Relaxed crystal structures

Y5Ir2Pb (I4/mcm), relaxed in r2SCAN:
{"group": "I4/mcm", "cell": {"a": 7.79, "c": 13.607}, "sites": [["Y", "4c", 0, 0, 0], ["Y", "16l", 0.1582, 0.6582, 0.1327], ["Ir", "8h", 0.3604, 0.8604, 0], ["Pb", "4a", 0, 0, 0.25]]}

Y5Ga3 (I4/mcm), relaxed in r2SCAN:
{"group": "I4/mcm", "cell": {"a": 7.643, "c": 14.185}, "sites": [["Y", "4c", 0, 0, 0], ["Y", "16l", 0.1701, 0.6701, 0.1462], ["Ga", "8h", 0.3784, 0.8784, 0], ["Ga", "4a", 0, 0, 0.25]]}

CaY4Ga3 (I4/mcm), relaxed in r2SCAN:
{"group": "I4/mcm", "cell": {"a": 7.651, "c": 14.246}, "sites": [["Ca", "4c", 0, 0, 0], ["Y", "16l", 0.1709, 0.6709, 0.1457], ["Ga", "8h", 0.3813, 0.8813, 0], ["Ga", "4a", 0, 0, 0.25]]}

Y5Zn2Bi (I4/mcm), relaxed in r2SCAN:
{"group": "I4/mcm", "cell": {"a": 8.148, "c": 12.939}, "sites": [["Y", "4c", 0, 0, 0], ["Y", "16l", 0.1537, 0.6537, 0.1415], ["Zn", "8h", 0.3611, 0.8611, 0], ["Bi", "4a", 0, 0, 0.25]]}

Y5Cd2Bi (I4/mcm), relaxed in r2SCAN:
{"group": "I4/mcm", "cell": {"a": 8.356, "c": 13.125}, "sites": [["Y", "4c", 0, 0, 0], ["Y", "16l", 0.1547, 0.6547, 0.1476], ["Cd", "8h", 0.3625, 0.8625, 0], ["Bi", "4a", 0, 0, 0.25]]}

Y5Pd2Bi (I4/mcm), relaxed in r2SCAN:
{"group": "I4/mcm", "cell": {"a": 7.844, "c": 13.672}, "sites": [["Y", "4c", 0, 0, 0], ["Y", "16l", 0.1543, 0.6543, 0.1402], ["Pd", "8h", 0.3629, 0.8629, 0], ["Bi", "4a", 0, 0, 0.25]]}

Y5Co2Bi (I4/mcm), relaxed in PBEsol:
{"group": "I4/mcm", "cell": {"a": 7.522, "c": 13.524}, "sites": [["Y", "4c", 0, 0, 0], ["Y", "16l", 0.158, 0.658, 0.1305], ["Co", "8h", 0.365, 0.865, 0], ["Bi", "4a", 0, 0, 0.25]]}
